Relaxed point defects in CaTi3O7 (Pnma)

Each is one defect in a periodic cell, named by the atoms that it adds and removes. Nearby atoms may have rearranged, and its site needn't be the most stable one. Unless it was free, the lattice is the bulk crystal's, which may come from another functional.

As in place of one Ti atom (AsCa8O56Ti23, charge +1), loosely relaxed in HSE06:
88
Lattice="0 0 -10.7504 10.282 0 -5.3752 0 -10.5528 -5.3752" pbc="T T T"
O 9.97 -9.882 -20.08
Ti 8.378 -10.35 -19.981
O 7.558 -9.29 -18.554
Ti 8.171 -7.92 -17.244
O 9.836 -7.923 -17.14
O 2.387 -9.28 -16.387
O 7.49 -9.285 -15.99
O 7.476 -6.557 -15.992
O 7.886 -4.018 -15.87
Ca 0.743 -7.932 -15.129
Ti 3.22 -10.323 -14.968
Ti 3.236 -5.489 -14.987
O 4.803 -9.853 -14.857
O 4.792 -6.024 -14.859
O 9.961 -9.87 -14.694
O 9.952 -5.978 -14.681
Ti 8.372 -10.346 -14.602
Ti 8.362 -5.505 -14.601
Ti 7.261 -2.65 -14.561
Ca 5.968 -7.94 -14.482
O 5.593 -2.661 -14.465
O 2.333 -9.228 -13.585
O 2.726 -4.043 -13.585
O 2.3 -6.407 -13.466
O 7.945 -4.012 -13.302
O 7.943 -1.287 -13.306
O 7.54 -9.293 -13.178
O 7.525 -6.556 -13.178
O 4.665 -7.917 -12.427
Ca 4.401 -2.608 -12.404
Ti 3.01 -7.945 -12.317
As 1.928 -5.046 -12.271
O 0.355 -4.618 -12.207
O 5.468 -4.57 -12.001
O 5.475 -0.673 -12.013
Ti 8.157 -7.922 -11.874
Ti 7.053 -5.063 -11.913
Ti 7.069 -0.22 -11.915
O 9.825 -7.918 -11.793
Ca 9.46 -2.633 -11.785
O 2.343 -6.423 -11.093
O 2.401 -9.236 -10.999
O 2.777 -4.044 -10.988
O 2.816 -1.277 -10.891
O 7.492 -9.29 -10.615
O 7.476 -6.558 -10.616
O 7.89 -4.014 -10.491
O 7.888 -1.282 -10.49
O 0.47 -2.649 -9.758
Ca 0.746 -7.92 -9.706
Ti 2.122 -2.616 -9.656
Ti 3.227 -10.322 -9.578
Ti 3.233 -5.496 -9.558
O 4.811 -9.854 -9.484
O 4.793 -6.035 -9.506
O 9.955 -5.988 -9.354
Ti 8.37 -5.507 -9.23
Ti 7.26 -2.647 -9.184
Ca 5.97 -7.942 -9.088
O 5.592 -2.649 -9.094
O 2.791 -3.99 -8.36
O 2.704 -1.252 -8.327
O 2.335 -9.276 -8.197
O 2.349 -6.537 -8.204
O 7.946 -4.013 -7.927
O 7.942 -1.286 -7.93
O 7.538 -6.556 -7.804
O 4.678 -7.923 -7.04
Ca 4.374 -2.613 -7.035
Ti 3.019 -7.925 -6.943
Ti 1.956 -5.028 -6.9
Ti 1.891 -0.205 -6.897
O 0.389 -4.521 -6.813
O 0.314 -0.69 -6.788
O 5.46 -4.577 -6.642
O 5.471 -0.691 -6.629
Ti 7.048 -5.066 -6.543
Ti 7.065 -0.23 -6.537
Ca 9.482 -2.677 -6.435
O 2.401 -6.535 -5.619
O 2.833 -3.987 -5.462
O 2.76 -1.254 -5.502
O 7.893 -1.288 -5.117
O 0.459 -2.623 -4.336
Ti 2.113 -2.61 -4.233
O 2.757 -1.274 -2.94
Ti 1.909 -0.223 -1.524
O 0.337 -0.736 -1.427

As in place of one Ti atom (AsCa8O56Ti23, atomic moments summing to 0.9 μB), loosely relaxed in HSE06:
88
Lattice="0 0 -10.7504 10.282 0 -5.3752 0 -10.5528 -5.3752" pbc="T T T"
O 9.942 -9.855 -20.073
Ti 8.356 -10.338 -19.975
O 7.53 -9.289 -18.55
Ti 8.152 -7.921 -17.24
O 9.815 -7.927 -17.139
O 2.391 -9.294 -16.385
O 7.47 -9.286 -15.987
O 7.477 -6.555 -15.987
O 7.886 -4.012 -15.864
Ca 0.794 -7.927 -15.098
Ti 3.224 -10.34 -14.962
Ti 3.228 -5.519 -14.976
O 4.807 -9.856 -14.861
O 4.815 -5.996 -14.873
O 9.942 -9.855 -14.697
O 9.949 -5.989 -14.701
Ti 8.357 -10.338 -14.6
Ti 8.365 -5.505 -14.599
Ti 7.262 -2.646 -14.554
Ca 5.935 -7.925 -14.463
O 5.597 -2.65 -14.455
O 2.74 -4.013 -13.693
O 2.333 -9.295 -13.575
O 2.342 -6.578 -13.599
O 7.945 -4.008 -13.3
O 7.938 -1.28 -13.301
O 7.529 -9.289 -13.175
O 7.533 -6.554 -13.175
O 4.687 -7.933 -12.412
Ca 4.351 -2.639 -12.406
Ti 3.019 -7.932 -12.32
As 1.916 -5.022 -12.284
O 0.342 -4.53 -12.215
O 5.477 -4.566 -12.003
O 5.467 -0.71 -12.01
Ti 8.152 -7.921 -11.866
Ti 7.058 -5.06 -11.91
Ti 7.052 -0.228 -11.911
O 9.817 -7.925 -11.771
Ca 9.475 -2.646 -11.781
O 2.387 -9.296 -11.01
O 2.398 -6.577 -10.988
O 2.785 -4.015 -10.896
O 2.799 -1.288 -10.883
O 7.469 -9.285 -10.612
O 7.476 -6.555 -10.612
O 7.89 -4.012 -10.487
O 7.883 -1.279 -10.488
Ca 0.79 -7.925 -9.718
O 0.449 -2.649 -9.738
Ti 3.223 -10.339 -9.589
Ti 3.224 -5.518 -9.574
Ti 2.111 -2.642 -9.626
O 4.807 -9.855 -9.49
O 4.811 -5.992 -9.475
O 9.947 -5.998 -9.333
Ti 8.366 -5.506 -9.224
Ti 7.262 -2.647 -9.177
Ca 5.937 -7.924 -9.095
O 5.597 -2.648 -9.083
O 2.742 -4.013 -8.325
O 2.739 -1.28 -8.322
O 2.334 -9.292 -8.2
O 2.33 -6.563 -8.192
O 7.944 -4.009 -7.922
O 7.938 -1.28 -7.923
O 7.534 -6.554 -7.8
O 4.68 -7.927 -7.046
Ca 4.339 -2.647 -7.034
Ti 3.016 -7.929 -6.946
Ti 1.913 -5.061 -6.898
Ti 1.908 -0.229 -6.9
O 0.33 -4.573 -6.801
O 0.325 -0.719 -6.803
O 5.47 -4.574 -6.635
O 5.465 -0.717 -6.637
Ti 7.054 -5.061 -6.537
Ti 7.048 -0.228 -6.536
Ca 9.476 -2.634 -6.413
O 2.393 -6.561 -5.644
O 2.799 -4.01 -5.507
O 2.797 -1.282 -5.514
O 7.882 -1.278 -5.114
O 0.447 -2.638 -4.352
Ti 2.11 -2.638 -4.266
O 2.744 -1.283 -2.951
Ti 1.918 -0.231 -1.524
O 0.332 -0.71 -1.426

As in place of one Ti atom (AsCa8O56Ti23, charge -1), loosely relaxed in HSE06:
88
Lattice="0 0 -10.7504 10.282 0 -5.3752 0 -10.5528 -5.3752" pbc="T T T"
Ti 8.29 -10.306 -19.967
O 9.867 -9.804 -20.043
O 7.462 -9.286 -18.542
Ti 8.118 -7.92 -17.246
O 9.78 -7.925 -17.163
O 2.421 -9.326 -16.361
O 7.447 -9.284 -15.982
O 7.497 -6.541 -15.996
O 7.903 -3.996 -15.875
Ca 0.853 -7.94 -15.033
O 4.929 -6.027 -14.957
Ti 3.299 -5.654 -14.952
Ti 3.222 -10.392 -14.92
O 4.814 -9.907 -14.833
O 9.976 -5.956 -14.83
O 9.928 -9.841 -14.725
Ti 8.35 -10.333 -14.604
Ti 8.39 -5.499 -14.619
Ti 7.236 -2.643 -14.556
Ca 5.919 -7.957 -14.423
O 5.578 -2.671 -14.446
O 2.549 -6.855 -13.738
O 2.927 -4.213 -13.643
O 2.345 -9.415 -13.527
O 7.951 -3.998 -13.317
O 7.895 -1.272 -13.304
O 7.537 -9.283 -13.174
O 7.591 -6.548 -13.177
O 0.934 -3.159 -12.84
O 4.797 -8.012 -12.352
As 1.66 -4.647 -12.39
Ca 4.313 -2.67 -12.393
Ti 3.108 -7.955 -12.302
O 5.525 -4.548 -11.966
O 5.439 -0.746 -11.983
Ti 8.17 -7.914 -11.856
Ti 7.101 -5.053 -11.903
Ca 9.473 -2.658 -11.89
Ti 7.016 -0.235 -11.896
O 9.827 -7.903 -11.713
O 2.377 -9.398 -11.001
O 2.588 -6.794 -10.896
O 2.714 -4.045 -10.917
O 2.752 -1.321 -10.846
O 7.421 -9.266 -10.621
O 7.519 -6.548 -10.605
O 7.921 -4.018 -10.474
O 7.861 -1.277 -10.485
Ca 0.849 -7.94 -9.772
O 0.393 -2.696 -9.721
Ti 3.197 -10.414 -9.571
Ti 3.213 -5.588 -9.626
Ti 2.068 -2.688 -9.612
O 4.788 -9.916 -9.471
O 4.834 -5.936 -9.436
O 9.995 -5.963 -9.166
Ti 8.39 -5.507 -9.2
Ti 7.287 -2.651 -9.168
Ca 5.865 -7.926 -9.14
O 5.631 -2.676 -9.042
O 2.699 -4.049 -8.33
O 2.745 -1.371 -8.299
O 2.31 -9.329 -8.183
O 2.317 -6.589 -8.188
O 8.003 -4.021 -7.901
O 7.922 -1.267 -7.909
O 7.509 -6.545 -7.805
O 4.674 -7.946 -7.077
Ti 3.006 -7.958 -6.958
Ca 4.267 -2.682 -6.968
Ti 1.894 -5.092 -6.877
O 0.3 -0.725 -6.855
Ti 1.913 -0.313 -6.86
O 0.284 -4.661 -6.826
O 5.417 -0.729 -6.655
O 5.477 -4.547 -6.627
Ti 7.052 -5.055 -6.533
Ti 6.986 -0.201 -6.544
Ca 9.439 -2.439 -6.382
O 2.391 -6.608 -5.67
O 2.695 -4.074 -5.415
O 2.749 -1.388 -5.436
O 7.814 -1.25 -5.113
O 0.358 -2.6 -4.58
Ti 1.945 -2.725 -4.107
O 2.711 -1.302 -2.913
Ti 1.872 -0.237 -1.484
O 0.233 -0.463 -1.316

Cl in place of one O atom (Ca8ClO55Ti24, charge +1), loosely relaxed in r2SCAN:
88
Lattice="0 0 -10.7504 10.282 0 -5.3752 0 -10.5528 -5.3752" pbc="T T T"
O 10.007 -9.888 -20.119
Ti 8.394 -10.348 -20.023
O 7.599 -9.27 -18.597
Ti 8.287 -7.915 -17.309
O 9.983 -7.916 -17.191
O 2.403 -9.275 -16.347
O 7.562 -9.267 -16.047
O 7.565 -6.562 -16.047
O 7.865 -3.995 -15.901
Ca 0.757 -7.915 -15.166
Ti 3.219 -10.334 -14.932
Ti 3.219 -5.501 -14.931
O 4.811 -9.814 -14.811
Ca 6.06 -7.915 -14.758
O 4.811 -6.019 -14.807
O 10.013 -9.924 -14.712
O 10.016 -5.904 -14.711
Ti 8.396 -10.37 -14.636
Ti 8.399 -5.459 -14.635
Ti 7.22 -2.635 -14.59
O 5.533 -2.639 -14.481
O 2.716 -4.018 -13.668
O 2.282 -9.26 -13.523
O 2.277 -6.574 -13.524
O 7.932 -3.988 -13.331
O 7.924 -1.279 -13.342
O 7.551 -9.281 -13.247
O 7.552 -6.549 -13.246
Ca 4.346 -2.628 -12.381
Ti 2.698 -7.917 -12.249
Ti 1.859 -5.027 -12.243
O 0.255 -4.561 -12.176
Cl 4.932 -7.917 -12.095
Ti 7.05 -5.063 -11.955
O 5.437 -4.598 -12.033
O 5.449 -0.65 -12.03
Ti 7.069 -0.21 -11.958
Ti 8.19 -7.916 -11.941
O 9.883 -7.916 -11.885
Ca 9.446 -2.666 -11.808
O 2.287 -9.271 -10.963
O 2.287 -6.561 -10.964
O 2.767 -4.01 -10.861
O 2.809 -1.272 -10.855
O 7.516 -9.274 -10.661
O 7.518 -6.556 -10.662
O 7.863 -4 -10.529
O 7.864 -1.282 -10.527
O 0.409 -2.628 -9.719
Ti 2.09 -2.634 -9.607
Ti 3.204 -10.346 -9.545
O 4.803 -9.849 -9.48
Ca 0.752 -7.915 -9.545
O 4.805 -5.983 -9.479
Ti 3.205 -5.488 -9.545
O 10.007 -5.941 -9.369
Ti 8.393 -5.483 -9.274
Ti 7.22 -2.643 -9.215
Ca 5.973 -7.916 -9.08
O 5.533 -2.639 -9.106
O 2.733 -4.002 -8.292
O 2.715 -1.263 -8.291
O 2.353 -9.269 -8.156
O 2.351 -6.563 -8.156
O 7.926 -3.998 -7.967
O 7.929 -1.288 -7.957
O 7.599 -6.559 -7.846
O 4.757 -7.916 -6.969
Ca 4.347 -2.651 -7.005
Ti 3.066 -7.916 -6.9
Ti 1.907 -5.063 -6.864
Ti 1.859 -0.253 -6.867
O 0.299 -4.604 -6.775
O 0.255 -0.72 -6.8
O 5.45 -4.628 -6.655
O 5.437 -0.68 -6.657
Ti 7.07 -5.066 -6.581
Ti 7.048 -0.213 -6.58
Ca 9.445 -2.613 -6.434
O 2.404 -6.559 -5.596
O 2.808 -4.009 -5.478
O 2.77 -1.27 -5.486
O 7.863 -1.277 -5.154
O 0.408 -2.65 -4.343
Ti 2.089 -2.645 -4.232
O 2.732 -1.279 -2.917
Ti 1.906 -0.218 -1.491
O 0.298 -0.677 -1.4

Cl in place of one O atom (Ca8ClO55Ti24, charge -1), loosely relaxed in r2SCAN:
88
Lattice="0 0 -10.7504 10.282 0 -5.3752 0 -10.5528 -5.3752" pbc="T T T"
O 10.003 -9.868 -20.123
Ti 8.395 -10.343 -20.02
O 7.604 -9.262 -18.595
Ti 8.296 -7.913 -17.305
O 10.001 -7.914 -17.199
O 2.402 -9.262 -16.339
O 7.568 -9.261 -16.039
O 7.573 -6.565 -16.039
O 7.89 -3.992 -15.899
Ca 0.794 -7.913 -15.161
Ti 3.22 -10.335 -14.915
Ti 3.219 -5.495 -14.918
O 4.821 -9.812 -14.802
Ca 6.047 -7.913 -14.75
O 4.821 -6.016 -14.801
O 10.013 -9.902 -14.702
O 10.015 -5.923 -14.703
Ti 8.401 -10.365 -14.628
Ti 8.402 -5.461 -14.627
Ti 7.258 -2.633 -14.581
O 5.569 -2.635 -14.469
O 2.756 -3.996 -13.655
O 2.262 -9.266 -13.551
O 2.256 -6.553 -13.55
O 7.962 -3.985 -13.321
O 7.951 -1.278 -13.331
O 7.548 -9.276 -13.246
O 7.546 -6.549 -13.245
Ca 4.333 -2.623 -12.374
Ti 2.621 -7.913 -12.241
Ti 1.882 -5.038 -12.24
O 0.273 -4.557 -12.175
Cl 4.9 -7.918 -12.097
Ti 7.065 -5.061 -11.95
O 5.46 -4.573 -12.03
O 5.476 -0.662 -12.024
Ti 7.093 -0.205 -11.951
Ti 8.174 -7.914 -11.932
O 9.871 -7.913 -11.873
Ca 9.485 -2.666 -11.793
O 2.27 -9.289 -10.929
O 2.274 -6.544 -10.928
O 2.803 -3.983 -10.87
O 2.835 -1.267 -10.861
O 7.507 -9.271 -10.65
O 7.509 -6.556 -10.653
O 7.886 -3.995 -10.528
O 7.891 -1.282 -10.524
O 0.439 -2.625 -9.716
Ti 3.205 -5.475 -9.55
Ti 2.131 -2.63 -9.603
Ti 3.204 -10.353 -9.55
O 4.811 -9.85 -9.475
Ca 0.798 -7.914 -9.521
O 4.812 -5.978 -9.473
O 10 -5.957 -9.375
Ti 8.391 -5.483 -9.271
Ti 7.255 -2.641 -9.206
Ca 5.954 -7.914 -9.073
O 5.567 -2.637 -9.093
O 2.753 -3.995 -8.278
O 2.749 -1.279 -8.276
O 2.358 -9.26 -8.153
O 2.35 -6.569 -8.154
O 7.954 -3.996 -7.957
O 7.958 -1.288 -7.945
O 7.6 -6.563 -7.844
O 4.77 -7.914 -6.959
Ca 4.333 -2.651 -6.996
Ti 3.068 -7.913 -6.893
Ti 1.928 -5.075 -6.863
Ti 1.879 -0.235 -6.863
O 0.313 -4.611 -6.772
O 0.271 -0.717 -6.794
O 5.462 -0.701 -6.651
Ti 7.093 -5.067 -6.576
O 5.476 -4.611 -6.649
Ti 7.066 -0.211 -6.573
Ca 9.486 -2.61 -6.419
O 2.406 -6.564 -5.59
O 2.826 -4.006 -5.484
O 2.808 -1.291 -5.495
O 7.89 -1.278 -5.152
O 0.436 -2.65 -4.339
Ti 2.129 -2.644 -4.228
O 2.744 -1.281 -2.902
Ti 1.927 -0.199 -1.482
O 0.312 -0.663 -1.391

Cl in place of one O atom (Ca8ClO55Ti24, atomic moments summing to 0.9 μB), loosely relaxed in r2SCAN:
88
Lattice="0 0 -10.7504 10.282 0 -5.3752 0 -10.5528 -5.3752" pbc="T T T"
O 9.997 -9.874 -20.126
Ti 8.389 -10.343 -20.025
O 7.593 -9.27 -18.597
Ti 8.284 -7.916 -17.31
O 9.978 -7.916 -17.196
O 2.401 -9.27 -16.349
O 7.556 -9.268 -16.05
O 7.558 -6.563 -16.05
O 7.87 -3.997 -15.902
Ca 0.793 -7.916 -15.155
Ti 3.214 -10.336 -14.919
Ti 3.215 -5.499 -14.92
O 4.815 -9.822 -14.809
Ca 6.033 -7.916 -14.757
O 4.817 -6.01 -14.806
O 10.006 -9.906 -14.711
O 10.008 -5.924 -14.712
Ti 8.395 -10.363 -14.637
Ti 8.396 -5.468 -14.637
Ti 7.228 -2.636 -14.59
O 5.543 -2.639 -14.477
O 2.727 -4.002 -13.662
O 2.266 -9.274 -13.553
O 2.261 -6.555 -13.555
O 7.941 -3.991 -13.335
O 7.929 -1.279 -13.345
O 7.55 -9.283 -13.247
O 7.55 -6.547 -13.246
Ca 4.315 -2.628 -12.378
Ti 2.681 -7.916 -12.246
Ti 1.863 -5.048 -12.242
O 0.254 -4.572 -12.177
Cl 4.946 -7.915 -12.092
Ti 7.052 -5.057 -11.956
O 5.446 -4.577 -12.034
O 5.454 -0.664 -12.032
Ti 7.07 -0.215 -11.96
Ti 8.181 -7.916 -11.938
O 9.873 -7.916 -11.875
Ca 9.47 -2.665 -11.803
O 2.277 -9.293 -10.938
O 2.28 -6.542 -10.938
O 2.775 -3.988 -10.871
O 2.807 -1.27 -10.86
O 7.511 -9.278 -10.663
O 7.512 -6.553 -10.665
O 7.87 -3.999 -10.53
O 7.869 -1.28 -10.527
O 0.407 -2.628 -9.717
Ti 3.2 -10.352 -9.556
Ti 3.2 -5.481 -9.555
Ti 2.095 -2.632 -9.606
O 4.807 -9.858 -9.48
Ca 0.795 -7.916 -9.543
O 4.808 -5.973 -9.477
O 9.996 -5.956 -9.377
Ti 8.388 -5.488 -9.276
Ti 7.227 -2.643 -9.215
Ca 5.944 -7.916 -9.083
O 5.542 -2.639 -9.102
O 2.728 -3.999 -8.287
O 2.724 -1.279 -8.283
O 2.355 -9.267 -8.154
O 2.349 -6.567 -8.154
O 7.93 -3.999 -7.969
O 7.938 -1.287 -7.961
O 7.593 -6.559 -7.845
O 4.767 -7.916 -6.962
Ca 4.316 -2.651 -7.002
Ti 3.067 -7.916 -6.898
Ti 1.91 -5.074 -6.866
Ti 1.863 -0.232 -6.866
O 0.295 -4.616 -6.776
O 0.255 -0.71 -6.799
O 5.454 -4.614 -6.656
O 5.446 -0.701 -6.659
Ti 7.07 -5.062 -6.583
Ti 7.051 -0.219 -6.582
Ca 9.47 -2.615 -6.43
O 2.405 -6.562 -5.598
O 2.802 -4.009 -5.482
O 2.781 -1.293 -5.495
O 7.87 -1.278 -5.155
O 0.405 -2.651 -4.341
Ti 2.094 -2.646 -4.232
O 2.723 -1.282 -2.912
Ti 1.908 -0.206 -1.488
O 0.294 -0.664 -1.399

Cl in place of one O atom (Ca8ClO55Ti24, charge +1), loosely relaxed in HSE06:
88
Lattice="0 0 -10.7504 10.282 0 -5.3752 0 -10.5528 -5.3752" pbc="T T T"
O 9.974 -9.865 -20.115
Ti 8.382 -10.336 -20.023
O 7.585 -9.271 -18.591
Ti 8.272 -7.915 -17.304
O 9.945 -7.916 -17.184
O 2.389 -9.274 -16.351
O 7.551 -9.27 -16.048
O 7.552 -6.561 -16.047
O 7.878 -4.004 -15.892
Ti 3.205 -10.323 -14.937
Ti 3.204 -5.507 -14.936
O 4.771 -9.791 -14.814
Ca 6.047 -7.916 -14.754
O 4.77 -6.041 -14.813
O 9.98 -9.902 -14.703
O 9.981 -5.93 -14.703
Ti 8.385 -10.356 -14.63
Ti 8.386 -5.477 -14.629
Ti 7.248 -2.634 -14.584
O 5.583 -2.639 -14.471
O 2.728 -4.023 -13.672
O 2.269 -9.257 -13.52
O 2.269 -6.574 -13.521
O 7.944 -3.998 -13.332
O 7.94 -1.271 -13.343
O 7.538 -9.283 -13.237
O 7.536 -6.549 -13.239
Ca 4.367 -2.625 -12.393
Ti 2.678 -7.916 -12.253
Ti 1.866 -5.019 -12.247
O 0.287 -4.537 -12.183
Cl 4.885 -7.915 -12.109
Ti 7.059 -5.058 -11.951
O 5.471 -4.576 -12.025
O 5.486 -0.67 -12.022
Ti 7.083 -0.218 -11.953
Ti 8.163 -7.914 -11.934
O 9.835 -7.915 -11.88
Ca 9.46 -2.669 -11.795
O 2.273 -9.268 -10.976
O 2.275 -6.562 -10.977
O 2.776 -4.018 -10.864
O 2.82 -1.265 -10.853
O 7.503 -9.278 -10.662
O 7.503 -6.552 -10.66
O 7.875 -4.008 -10.522
O 7.881 -1.276 -10.517
O 0.458 -2.629 -9.727
Ti 3.189 -10.332 -9.551
Ti 2.117 -2.634 -9.612
O 4.764 -9.825 -9.49
Ca 0.735 -7.916 -9.548
O 4.762 -6.007 -9.489
Ti 3.187 -5.498 -9.549
O 9.975 -5.965 -9.363
Ti 8.384 -5.497 -9.271
Ti 7.248 -2.644 -9.208
Ca 5.95 -7.916 -9.069
O 5.583 -2.64 -9.095
O 2.746 -4.006 -8.298
O 2.727 -1.255 -8.298
O 2.338 -9.274 -8.156
O 2.339 -6.559 -8.156
O 7.94 -4.007 -7.968
O 7.944 -1.281 -7.956
O 7.584 -6.562 -7.842
O 4.711 -7.916 -6.977
Ca 4.368 -2.652 -7.017
Ti 3.042 -7.917 -6.906
Ti 1.918 -5.055 -6.869
Ti 1.868 -0.259 -6.872
O 0.333 -4.582 -6.782
O 0.288 -0.742 -6.808
Ti 7.084 -5.062 -6.579
O 5.487 -4.609 -6.647
O 5.471 -0.702 -6.649
Ti 7.059 -0.222 -6.574
Ca 9.461 -2.611 -6.42
O 2.392 -6.555 -5.602
O 2.819 -4.015 -5.48
O 2.776 -1.261 -5.487
O 7.879 -1.272 -5.148
Ca 0.735 -7.915 -4.435
O 0.458 -2.65 -4.352
Ti 2.118 -2.647 -4.237
O 2.743 -1.271 -2.924
Ti 1.92 -0.223 -1.492
O 0.334 -0.696 -1.405

Cl in place of one O atom (Ca8ClO55Ti24, atomic moments summing to 0.9 μB), relaxed in HSE06:
88
Lattice="0 0 -10.7504 10.282 0 -5.3752 0 -10.5528 -5.3752" pbc="T T T"
O 9.96 -9.856 -20.119
Ti 8.375 -10.334 -20.018
O 7.57 -9.275 -18.589
Ti 8.241 -7.916 -17.3
O 9.917 -7.916 -17.198
O 2.396 -9.272 -16.359
O 7.536 -9.273 -16.042
O 7.538 -6.559 -16.042
O 7.884 -4.003 -15.893
Ca 0.767 -7.914 -15.157
Ti 3.201 -10.33 -14.923
Ti 3.205 -5.502 -14.926
O 4.778 -9.806 -14.813
O 4.782 -6.026 -14.815
O 9.974 -9.883 -14.704
Ca 6.017 -7.915 -14.689
O 9.975 -5.951 -14.706
Ti 8.384 -10.349 -14.627
Ti 8.386 -5.482 -14.628
Ti 7.256 -2.637 -14.581
O 5.592 -2.638 -14.468
O 2.76 -3.984 -13.676
O 2.231 -9.342 -13.559
O 2.23 -6.48 -13.567
O 7.951 -3.998 -13.33
O 7.938 -1.274 -13.337
O 7.55 -9.291 -13.233
O 7.551 -6.541 -13.233
Ca 4.348 -2.617 -12.392
Ti 2.631 -7.915 -12.267
Ti 1.883 -4.998 -12.254
O 0.296 -4.512 -12.195
Cl 4.958 -7.917 -12.059
O 5.482 -4.543 -12.023
O 5.484 -0.679 -12.017
Ti 8.153 -7.916 -11.926
O 9.822 -7.916 -11.856
Ti 7.059 -5.056 -11.949
Ti 7.078 -0.22 -11.949
Ca 9.469 -2.677 -11.79
O 2.261 -6.475 -10.954
O 2.264 -9.363 -10.946
O 2.805 -3.973 -10.87
O 2.806 -1.258 -10.86
O 7.507 -9.288 -10.657
O 7.505 -6.544 -10.658
O 7.879 -4.003 -10.522
O 7.884 -1.276 -10.518
O 0.452 -2.625 -9.728
Ti 3.198 -10.353 -9.566
Ca 0.779 -7.919 -9.588
Ti 3.194 -5.481 -9.568
Ti 2.118 -2.63 -9.616
O 4.783 -9.857 -9.473
O 4.778 -5.977 -9.476
O 9.957 -5.973 -9.372
Ti 8.371 -5.496 -9.269
Ti 7.255 -2.642 -9.206
Ca 5.927 -7.916 -9.118
O 5.59 -2.639 -9.093
O 2.73 -4.005 -8.301
O 2.757 -1.292 -8.298
O 2.349 -9.275 -8.161
O 2.347 -6.559 -8.165
O 7.937 -4.005 -7.962
O 7.949 -1.281 -7.955
O 7.57 -6.557 -7.838
O 4.715 -7.916 -6.991
Ca 4.348 -2.662 -7.016
Ti 3.044 -7.915 -6.912
Ti 1.919 -5.067 -6.875
Ti 1.883 -0.28 -6.872
O 0.329 -4.596 -6.786
O 0.296 -0.766 -6.813
Ti 7.077 -5.058 -6.574
O 5.483 -4.599 -6.643
O 5.483 -0.735 -6.647
Ti 7.06 -0.223 -6.573
Ca 9.469 -2.602 -6.416
O 2.397 -6.558 -5.612
O 2.802 -4.019 -5.487
O 2.809 -1.309 -5.494
O 7.881 -1.275 -5.145
O 0.451 -2.655 -4.352
Ti 2.117 -2.648 -4.24
O 2.728 -1.275 -2.923
Ti 1.918 -0.212 -1.497
O 0.328 -0.683 -1.407

Cl in place of one O atom (Ca8ClO55Ti24, charge -1), relaxed in HSE06:
88
Lattice="0 0 -10.7504 10.282 0 -5.3752 0 -10.5528 -5.3752" pbc="T T T"
O 9.961 -9.83 -20.125
Ti 8.383 -10.324 -20.013
O 7.584 -9.27 -18.579
Ti 8.262 -7.913 -17.295
O 9.938 -7.914 -17.193
O 2.394 -9.264 -16.358
O 7.547 -9.267 -16.04
O 7.546 -6.56 -16.04
O 7.906 -4.005 -15.884
Ca 0.817 -7.91 -15.169
Ti 3.199 -10.332 -14.911
Ti 3.203 -5.497 -14.915
O 4.788 -9.813 -14.81
O 4.792 -6.02 -14.812
O 9.969 -9.858 -14.682
Ca 5.985 -7.916 -14.725
O 9.971 -5.972 -14.687
Ti 8.385 -10.339 -14.619
Ti 8.388 -5.489 -14.621
Ti 7.286 -2.633 -14.572
O 5.625 -2.634 -14.456
O 2.781 -3.98 -13.664
O 2.242 -9.281 -13.597
O 2.239 -6.523 -13.598
O 7.977 -3.999 -13.326
O 7.965 -1.267 -13.333
O 7.538 -9.287 -13.225
O 7.537 -6.54 -13.227
Ca 4.317 -2.623 -12.385
Ti 2.574 -7.914 -12.251
Ti 1.903 -5.065 -12.252
O 0.313 -4.556 -12.192
Cl 4.88 -7.919 -12.095
O 5.507 -4.526 -12.017
O 5.514 -0.699 -12.016
Ti 8.143 -7.912 -11.92
O 9.812 -7.912 -11.857
Ti 7.08 -5.042 -11.943
Ti 7.102 -0.224 -11.944
Ca 9.54 -2.653 -11.778
O 2.259 -9.317 -10.899
O 2.257 -6.527 -10.907
O 2.822 -3.973 -10.877
O 2.831 -1.261 -10.869
O 7.501 -9.284 -10.653
O 7.496 -6.541 -10.654
O 7.905 -4.002 -10.514
O 7.906 -1.27 -10.508
O 0.479 -2.627 -9.722
Ti 3.196 -10.348 -9.568
Ti 3.19 -5.479 -9.572
Ti 2.154 -2.631 -9.612
O 4.789 -9.845 -9.479
Ca 0.829 -7.917 -9.526
O 4.781 -5.983 -9.484
O 9.957 -5.994 -9.379
Ti 8.38 -5.502 -9.264
Ti 7.283 -2.639 -9.197
Ca 5.896 -7.914 -9.08
O 5.622 -2.638 -9.079
O 2.754 -4.002 -8.287
O 2.771 -1.291 -8.286
O 2.345 -6.564 -8.152
O 2.352 -9.268 -8.149
O 7.962 -4.007 -7.959
O 7.975 -1.276 -7.949
O 7.581 -6.557 -7.829
O 4.732 -7.913 -6.971
Ca 4.316 -2.648 -7.003
Ti 3.049 -7.915 -6.902
Ti 1.937 -5.069 -6.873
Ti 1.903 -0.205 -6.869
O 0.341 -4.599 -6.783
O 0.314 -0.715 -6.806
Ti 7.101 -5.05 -6.568
O 5.513 -4.574 -6.638
O 5.508 -0.747 -6.639
Ti 7.081 -0.232 -6.565
Ca 9.541 -2.621 -6.404
O 2.401 -6.558 -5.611
O 2.82 -4.01 -5.493
O 2.831 -1.304 -5.5
O 7.911 -1.272 -5.138
O 0.473 -2.648 -4.346
Ti 2.149 -2.643 -4.237
O 2.741 -1.276 -2.912
Ti 1.938 -0.205 -1.49
O 0.341 -0.672 -1.398
